Relaxed structures from a DFT study of Ti on Nb's site at the top of the slip by 1/2[1-11] on (110) in Nb (Im-3m)

They can include metastable forms and reference structures, such as a clean host or a free molecule. Learned potentials proposed many of the starting structures, and made any amorphous part.

A guest at one site (Nb107Ti), relaxed in r2SCAN with the slip held:
108
Lattice="7.6295 -5.3949 0 1.9074 10.7897 0 -1.4305 0 21.1812" pbc="T T T"
Nb 5.723 -4.047 1.082
Nb 1.908 -1.347 1.082
Nb 4.768 -1.35 1.08
Nb 7.626 -1.347 1.081
Nb 3.813 1.349 1.077
Nb 6.677 1.348 1.081
Nb 0.95 1.351 1.084
Nb 2.858 4.047 1.079
Nb 5.724 4.043 1.08
Nb 8.587 4.046 1.087
Nb 1.908 6.744 1.086
Nb 4.772 6.741 1.083
Nb 3.816 -2.699 3.427
Nb 6.669 -2.698 3.432
Nb 0.002 0 3.431
Nb 2.862 0 3.428
Nb 5.721 0 3.422
Nb 1.904 2.703 3.421
Nb 4.767 2.698 3.419
Nb 7.63 2.693 3.423
Nb 0.952 5.396 3.429
Nb 3.815 5.394 3.422
Nb 6.676 5.394 3.43
Nb 2.87 8.092 3.431
Nb 4.775 -1.341 5.741
Nb 0.961 1.342 5.745
Nb 3.819 1.346 5.733
Nb 6.68 1.366 5.745
Nb 2.855 4.031 5.741
Nb 5.715 4.051 5.737
Nb 8.577 4.051 5.746
Nb 4.764 6.737 5.742
Nb 5.735 -4.047 5.765
Nb 1.896 -1.35 5.759
Nb 7.631 -1.347 5.753
Nb 1.905 6.741 5.751
Ti 0 -0.013 8.043
Nb 3.817 -2.691 8.077
Nb 6.678 -2.667 8.094
Nb 2.879 -0.047 8.086
Nb 5.748 0.04 8.093
Nb 1.889 2.622 8.088
Nb 4.769 2.703 8.082
Nb 7.646 2.769 8.09
Nb 0.951 5.392 8.097
Nb 3.788 5.362 8.093
Nb 6.66 5.449 8.089
Nb 2.86 8.055 8.089
Nb 1.425 0.024 10.541
Nb 8.115 5.379 10.541
Nb 5.245 -2.72 10.581
Nb 4.292 -0.002 10.584
Nb 7.153 -0.017 10.601
Nb 0.475 2.709 10.592
Nb 3.339 2.722 10.584
Nb 6.202 2.671 10.586
Nb 2.379 5.414 10.6
Nb 5.246 5.386 10.584
Nb 1.432 8.089 10.591
Nb 4.289 8.109 10.579
Nb 6.196 -1.358 12.932
Nb 3.333 -1.344 12.916
Nb -0.478 1.341 12.918
Nb 5.242 1.347 12.93
Nb 2.382 1.357 12.922
Nb 1.432 4.049 12.944
Nb 4.296 4.048 12.929
Nb 7.155 4.039 12.925
Nb 0.475 6.742 12.946
Nb 6.203 6.737 12.918
Nb 3.34 6.752 12.931
Nb 2.385 9.45 12.918
Nb 5.243 -2.7 15.241
Nb 1.429 0.004 15.239
Nb 4.288 0.001 15.241
Nb 0.476 2.698 15.247
Nb 3.339 2.698 15.248
Nb 5.25 5.394 15.242
Nb 8.109 5.392 15.241
Nb 4.29 8.095 15.24
Nb 7.15 -0.002 15.254
Nb 6.201 2.697 15.25
Nb 2.385 5.396 15.254
Nb 1.432 8.093 15.25
Nb 3.337 -1.348 17.583
Nb 6.194 -1.347 17.589
Nb 5.243 1.349 17.59
Nb -0.477 1.351 17.588
Nb 2.383 1.35 17.589
Nb 1.429 4.047 17.594
Nb 4.295 4.045 17.592
Nb 7.154 4.044 17.593
Nb 0.477 6.744 17.597
Nb 3.341 6.741 17.591
Nb 6.202 6.742 17.586
Nb 2.385 9.44 17.59
Nb 5.244 -2.696 19.922
Nb 1.429 0 19.923
Nb 4.288 -0.002 19.923
Nb 7.151 0.002 19.929
Nb 0.475 2.7 19.927
Nb 3.337 2.697 19.927
Nb 6.201 2.697 19.931
Nb 2.385 5.396 19.928
Nb 5.248 5.394 19.927
Nb 8.109 5.394 19.927
Nb 1.433 8.091 19.929
Nb 4.292 8.091 19.925

A guest at one site (Nb107Ti), relaxed in r2SCAN with the slip held:
108
Lattice="7.6295 -5.3949 0 1.9074 10.7897 0 -1.4305 0 21.1812" pbc="T T T"
Nb 5.725 -4.044 1.091
Nb 7.626 -1.351 1.088
Nb 1.911 -1.346 1.092
Nb 4.768 -1.348 1.09
Nb 0.954 1.349 1.084
Nb 3.811 1.347 1.089
Nb 6.675 1.351 1.077
Nb 2.862 4.049 1.072
Nb 5.722 4.046 1.078
Nb 8.583 4.043 1.074
Nb 1.908 6.743 1.077
Nb 4.769 6.742 1.078
Nb 3.814 -2.698 3.428
Nb -0.006 -0.006 3.416
Nb 5.722 0.001 3.427
Nb 1.913 2.703 3.415
Nb 4.767 2.7 3.421
Nb 7.634 2.705 3.424
Nb 0.957 5.393 3.42
Nb 3.811 5.388 3.424
Nb 6.678 5.392 3.422
Nb 2.858 8.093 3.422
Nb 6.701 -2.713 3.459
Nb 2.835 0.016 3.46
Nb 5.712 -4.043 5.747
Nb 1.904 -1.364 5.74
Nb 4.768 -1.348 5.738
Nb 7.632 -1.335 5.739
Nb 3.825 1.346 5.746
Ti 0.954 1.351 5.738
Nb 6.684 1.355 5.739
Nb 2.838 4.008 5.744
Nb 5.723 4.046 5.735
Nb 8.606 4.083 5.746
Nb 1.908 6.742 5.731
Nb 4.76 6.737 5.74
Nb 3.82 -2.691 8.078
Nb 6.706 -2.707 8.057
Nb 0 -0.018 8.098
Nb 2.83 0.01 8.057
Nb 5.718 -0.004 8.077
Nb 1.907 2.713 8.099
Nb 4.769 2.702 8.085
Nb 7.632 2.697 8.079
Nb 0.956 5.401 8.086
Nb 3.812 5.394 8.079
Nb 6.676 5.393 8.087
Nb 2.858 8.084 8.085
Nb 5.252 -2.697 10.571
Nb 1.429 -0.007 10.582
Nb 4.285 0 10.569
Nb 7.148 0.006 10.582
Nb 0.476 2.703 10.583
Nb 3.339 2.697 10.595
Nb 6.193 2.699 10.586
Nb 2.39 5.394 10.585
Nb 5.253 5.393 10.585
Nb 8.105 5.396 10.596
Nb 1.426 8.092 10.583
Nb 4.297 8.087 10.582
Nb 3.34 -1.35 12.926
Nb 6.196 -1.346 12.927
Nb 2.383 1.345 12.93
Nb 5.243 1.346 12.929
Nb -0.479 1.352 12.93
Nb 1.429 4.048 12.928
Nb 4.293 4.048 12.932
Nb 7.153 4.045 12.933
Nb 0.476 6.743 12.927
Nb 3.34 6.744 12.928
Nb 6.201 6.746 12.931
Nb 2.386 9.438 12.93
Nb 5.245 -2.696 15.248
Nb 1.432 -0.002 15.248
Nb 4.291 0 15.246
Nb 7.15 0.002 15.244
Nb 0.475 2.698 15.246
Nb 3.337 2.698 15.247
Nb 6.199 2.699 15.247
Nb 2.383 5.395 15.245
Nb 8.109 5.394 15.248
Nb 1.431 8.091 15.247
Nb 4.293 8.091 15.246
Nb 5.246 5.395 15.25
Nb 3.338 -1.349 17.596
Nb 6.198 -1.346 17.589
Nb -0.477 1.348 17.592
Nb 2.385 1.349 17.589
Nb 5.242 1.348 17.59
Nb 1.428 4.047 17.59
Nb 4.291 4.047 17.592
Nb 7.155 4.046 17.593
Nb 0.476 6.743 17.59
Nb 3.34 6.746 17.592
Nb 6.199 6.744 17.593
Nb 2.387 9.438 17.592
Nb 5.248 -2.7 19.927
Nb 1.43 0.001 19.927
Nb 4.289 0 19.934
Nb 7.152 0 19.925
Nb 0.476 2.698 19.926
Nb 3.337 2.699 19.925
Nb 6.198 2.697 19.924
Nb 2.384 5.396 19.923
Nb 5.246 5.395 19.927
Nb 8.108 5.394 19.929
Nb 1.431 8.091 19.927
Nb 4.294 8.093 19.937

A guest at one site (Nb107Ti), relaxed in r2SCAN with the slip held:
108
Lattice="7.6295 -5.3949 0 1.9074 10.7897 0 -1.4305 0 21.1812" pbc="T T T"
Nb 5.747 -4.062 1.112
Nb 1.884 -1.334 1.113
Nb 4.768 -1.349 1.087
Nb 7.631 -1.348 1.078
Nb 3.814 1.349 1.078
Nb 0.958 1.351 1.07
Nb 6.68 1.358 1.081
Nb 2.856 4.038 1.08
Nb 5.721 4.045 1.079
Nb 8.58 4.043 1.07
Nb 1.905 6.744 1.079
Nb 4.769 6.744 1.088
Nb 3.815 -2.698 3.426
Nb 6.678 -2.685 3.423
Ti 0 -0.002 3.425
Nb 2.873 0.005 3.424
Nb 5.73 0.009 3.423
Nb 1.883 2.663 3.422
Nb 4.768 2.697 3.423
Nb 7.653 2.733 3.423
Nb 0.953 5.396 3.422
Nb 3.807 5.387 3.422
Nb 6.664 5.39 3.424
Nb 2.86 8.08 3.423
Nb 5.746 -4.063 5.711
Nb 1.883 -1.333 5.712
Nb 4.771 -1.349 5.734
Nb 7.632 -1.35 5.741
Nb 3.813 1.35 5.741
Nb 0.957 1.353 5.748
Nb 6.681 1.355 5.737
Nb 2.855 4.039 5.736
Nb 5.722 4.044 5.741
Nb 8.579 4.044 5.749
Nb 1.906 6.746 5.741
Nb 4.768 6.744 5.733
Nb 3.815 -2.696 8.078
Nb 6.671 -2.701 8.076
Nb 0 -0.001 8.083
Nb 2.861 0 8.075
Nb 5.725 -0.001 8.084
Nb 1.909 2.699 8.091
Nb 4.768 2.697 8.086
Nb 7.627 2.697 8.091
Nb 0.954 5.395 8.086
Nb 3.814 5.397 8.085
Nb 6.675 5.394 8.076
Nb 2.865 8.095 8.076
Nb 5.243 -2.697 10.582
Nb 1.431 0.001 10.584
Nb 4.29 0 10.582
Nb 7.151 -0.001 10.587
Nb 0.473 2.697 10.586
Nb 3.338 2.7 10.586
Nb 6.201 2.696 10.586
Nb 2.384 5.396 10.586
Nb 5.247 5.393 10.583
Nb 8.105 5.395 10.583
Nb 1.436 8.093 10.586
Nb 4.292 8.091 10.58
Nb 3.336 -1.348 12.929
Nb 6.196 -1.348 12.93
Nb -0.478 1.349 12.931
Nb 2.383 1.349 12.93
Nb 5.245 1.35 12.929
Nb 1.43 4.045 12.931
Nb 4.292 4.046 12.931
Nb 7.155 4.046 12.93
Nb 0.478 6.743 12.932
Nb 3.339 6.743 12.93
Nb 6.199 6.744 12.931
Nb 2.386 9.44 12.931
Nb 5.243 -2.695 15.247
Nb 1.431 0 15.247
Nb 4.289 0 15.246
Nb 7.152 0 15.248
Nb 0.475 2.699 15.248
Nb 3.338 2.698 15.247
Nb 6.201 2.698 15.248
Nb 2.386 5.395 15.248
Nb 5.246 5.395 15.247
Nb 8.107 5.395 15.249
Nb 1.433 8.089 15.248
Nb 4.292 8.091 15.251
Nb 3.336 -1.348 17.598
Nb 6.196 -1.348 17.592
Nb -0.477 1.349 17.591
Nb 2.384 1.348 17.591
Nb 5.245 1.35 17.591
Nb 1.43 4.045 17.591
Nb 4.293 4.048 17.592
Nb 7.154 4.046 17.593
Nb 0.477 6.743 17.593
Nb 3.339 6.743 17.599
Nb 6.2 6.744 17.591
Nb 2.384 9.44 17.592
Nb 5.242 -2.699 19.936
Nb 1.43 -0.005 19.936
Nb 4.291 0.002 19.927
Nb 7.151 0 19.924
Nb 0.478 2.699 19.919
Nb 3.337 2.698 19.924
Nb 6.197 2.697 19.919
Nb 2.383 5.393 19.927
Nb 5.248 5.399 19.936
Nb 8.108 5.395 19.927
Nb 1.434 8.093 19.937
Nb 4.291 8.092 19.935

A guest at one site (Nb107Ti), relaxed in r2SCAN with the slip held:
108
Lattice="7.6295 -5.3949 0 1.9074 10.7897 0 -1.4305 0 21.1812" pbc="T T T"
Nb 5.707 -4.048 1.08
Nb 1.907 -1.365 1.08
Nb 4.768 -1.348 1.08
Nb 7.629 -1.333 1.08
Ti 0.953 1.35 1.079
Nb 3.83 1.351 1.079
Nb 6.683 1.359 1.08
Nb 2.836 4.008 1.079
Nb 5.723 4.046 1.079
Nb 8.609 4.083 1.081
Nb 1.908 6.743 1.079
Nb 4.762 6.734 1.08
Nb 3.814 -2.696 3.418
Nb 6.696 -2.71 3.392
Nb -0.003 -0.003 3.433
Nb 2.839 0.014 3.393
Nb 5.723 0 3.417
Nb 1.91 2.698 3.433
Nb 4.769 2.699 3.423
Nb 7.635 2.704 3.422
Nb 0.955 5.394 3.424
Nb 3.81 5.387 3.421
Nb 6.677 5.395 3.425
Nb 2.859 8.091 3.424
Nb 5.723 -4.043 5.731
Nb 7.625 -1.351 5.73
Nb 1.91 -1.347 5.731
Nb 4.768 -1.349 5.733
Nb 0.953 1.348 5.738
Nb 3.815 1.346 5.73
Nb 6.676 1.352 5.739
Nb 2.862 4.048 5.744
Nb 5.723 4.047 5.742
Nb 8.582 4.045 5.745
Nb 1.907 6.742 5.741
Nb 4.768 6.741 5.739
Nb 3.815 -2.695 8.079
Nb 6.676 -2.698 8.084
Nb 0.001 -0.002 8.085
Nb 2.86 0.001 8.083
Nb 5.721 0 8.077
Nb 1.907 2.698 8.083
Nb 4.768 2.697 8.085
Nb 7.63 2.698 8.086
Nb 0.951 5.395 8.083
Nb 3.815 5.395 8.085
Nb 6.675 5.396 8.086
Nb 2.864 8.091 8.084
Nb 5.244 -2.697 10.585
Nb 1.432 -0.001 10.587
Nb 4.292 -0.001 10.584
Nb 7.151 0.001 10.583
Nb 0.475 2.698 10.585
Nb 3.338 2.696 10.585
Nb 6.199 2.699 10.586
Nb 2.384 5.395 10.583
Nb 5.246 5.394 10.588
Nb 8.107 5.396 10.586
Nb 1.432 8.094 10.585
Nb 4.293 8.089 10.585
Nb 3.338 -1.349 12.935
Nb 6.198 -1.347 12.93
Nb -0.477 1.349 12.933
Nb 2.385 1.349 12.93
Nb 5.244 1.347 12.93
Nb 1.429 4.047 12.93
Nb 4.291 4.046 12.931
Nb 7.153 4.046 12.932
Nb 0.476 6.744 12.93
Nb 3.34 6.745 12.931
Nb 6.199 6.744 12.932
Nb 2.386 9.44 12.931
Nb 5.247 -2.698 15.249
Nb 1.43 0 15.249
Nb 7.151 0.001 15.248
Nb 0.477 2.698 15.248
Nb 3.337 2.697 15.247
Nb 6.198 2.698 15.246
Nb 2.384 5.394 15.245
Nb 5.245 5.395 15.249
Nb 8.106 5.394 15.25
Nb 1.431 8.092 15.249
Nb 4.291 0 15.255
Nb 4.293 8.092 15.256
Nb 6.195 -1.35 17.601
Nb 3.338 -1.35 17.599
Nb -0.475 1.349 17.593
Nb 2.383 1.344 17.601
Nb 5.245 1.352 17.591
Nb 1.432 4.049 17.584
Nb 4.29 4.046 17.589
Nb 7.151 4.043 17.585
Nb 0.476 6.744 17.589
Nb 3.337 6.741 17.592
Nb 6.202 6.748 17.602
Nb 2.389 9.444 17.602
Nb 4.291 0 19.933
Nb 7.155 0 19.924
Nb 0.481 2.701 19.916
Nb 3.337 2.698 19.923
Nb 6.203 2.705 19.929
Nb 2.381 5.388 19.927
Nb 5.246 5.393 19.925
Nb 8.102 5.39 19.916
Nb 1.428 8.093 19.923
Nb 4.291 8.092 19.933
Nb 5.271 -2.713 19.96
Nb 1.407 0.015 19.961

A guest at one site (Nb107Ti), relaxed in r2SCAN with the slip held:
108
Lattice="7.6295 -5.3949 0 1.9074 10.7897 0 -1.4305 0 21.1812" pbc="T T T"
Nb 4.743 -1.332 1.046
Nb 0.979 1.333 1.044
Nb 5.722 -4.045 1.073
Nb 1.901 -1.352 1.089
Nb 7.63 -1.351 1.071
Nb 6.677 1.349 1.082
Nb 3.82 1.354 1.09
Nb 2.864 4.046 1.082
Nb 5.717 4.038 1.078
Nb 8.583 4.044 1.082
Nb 1.913 6.75 1.078
Nb 4.765 6.744 1.083
Nb 3.818 -2.694 3.415
Nb 6.676 -2.698 3.414
Nb 0 0.004 3.413
Nb 2.86 0.001 3.421
Nb 5.721 -0.005 3.413
Nb 1.904 2.695 3.413
Nb 4.77 2.699 3.431
Nb 7.63 2.696 3.426
Nb 0.955 5.395 3.422
Nb 3.815 5.396 3.426
Nb 6.675 5.394 3.423
Nb 2.859 8.092 3.431
Nb 5.723 -4.046 5.734
Nb 7.629 -1.35 5.732
Nb 1.907 -1.347 5.739
Nb 4.768 -1.349 5.739
Nb 0.954 1.349 5.738
Nb 3.815 1.348 5.738
Nb 6.676 1.347 5.739
Nb 2.861 4.048 5.738
Nb 5.723 4.046 5.741
Nb 8.582 4.046 5.74
Nb 1.908 6.744 5.741
Nb 4.77 6.744 5.74
Nb 3.816 -2.698 8.086
Nb 6.675 -2.699 8.082
Nb 0 -0.001 8.087
Nb 2.86 0.002 8.083
Nb 5.722 -0.001 8.083
Nb 1.906 2.7 8.084
Nb 4.766 2.697 8.084
Nb 7.629 2.696 8.086
Nb 0.953 5.395 8.084
Nb 3.816 5.396 8.085
Nb 6.679 5.393 8.087
Nb 2.862 8.093 8.084
Nb 5.246 -2.696 10.589
Nb 1.432 -0.002 10.588
Nb 4.291 0.001 10.584
Nb 7.15 0.001 10.584
Nb 0.476 2.698 10.584
Nb 3.337 2.697 10.587
Nb 6.199 2.699 10.585
Nb 2.383 5.393 10.586
Nb 5.246 5.395 10.587
Nb 8.106 5.396 10.587
Nb 1.433 8.093 10.587
Nb 4.293 8.089 10.587
Nb 3.338 -1.349 12.933
Nb 6.198 -1.348 12.937
Nb -0.476 1.349 12.932
Nb 2.385 1.347 12.932
Nb 5.246 1.349 12.93
Nb 1.429 4.046 12.931
Nb 4.291 4.046 12.93
Nb 7.153 4.048 12.932
Nb 0.476 6.744 12.93
Nb 3.338 6.742 12.933
Nb 6.2 6.745 12.939
Nb 2.384 9.441 12.932
Nb 1.431 -0.001 15.25
Nb 7.153 0.001 15.247
Nb 3.34 2.698 15.24
Nb 6.199 2.698 15.245
Nb 2.384 5.394 15.245
Nb 5.244 5.394 15.249
Nb 1.429 8.091 15.24
Nb 5.245 -2.696 15.257
Nb 4.291 -0.004 15.257
Nb 0.474 2.694 15.256
Nb 8.107 5.4 15.258
Nb 4.294 8.094 15.258
Nb 6.199 -1.35 17.597
Nb 3.312 -1.333 17.627
Nb -0.451 1.332 17.625
Nb 2.39 1.352 17.582
Nb 5.246 1.35 17.589
Nb 1.434 4.046 17.588
Nb 4.286 4.04 17.593
Nb 7.152 4.045 17.589
Nb 3.335 6.744 17.589
Nb 6.199 6.746 17.6
Nb 0.482 6.752 17.593
Nb 2.379 9.435 17.581
Nb 5.245 -2.697 19.926
Ti 1.431 0 19.926
Nb 4.308 0.004 19.927
Nb 7.16 0.006 19.925
Nb 0.48 2.712 19.924
Nb 3.314 2.661 19.925
Nb 6.199 2.697 19.926
Nb 2.384 5.395 19.926
Nb 5.238 5.389 19.927
Nb 8.09 5.391 19.925
Nb 1.455 8.129 19.927
Nb 4.288 8.077 19.928
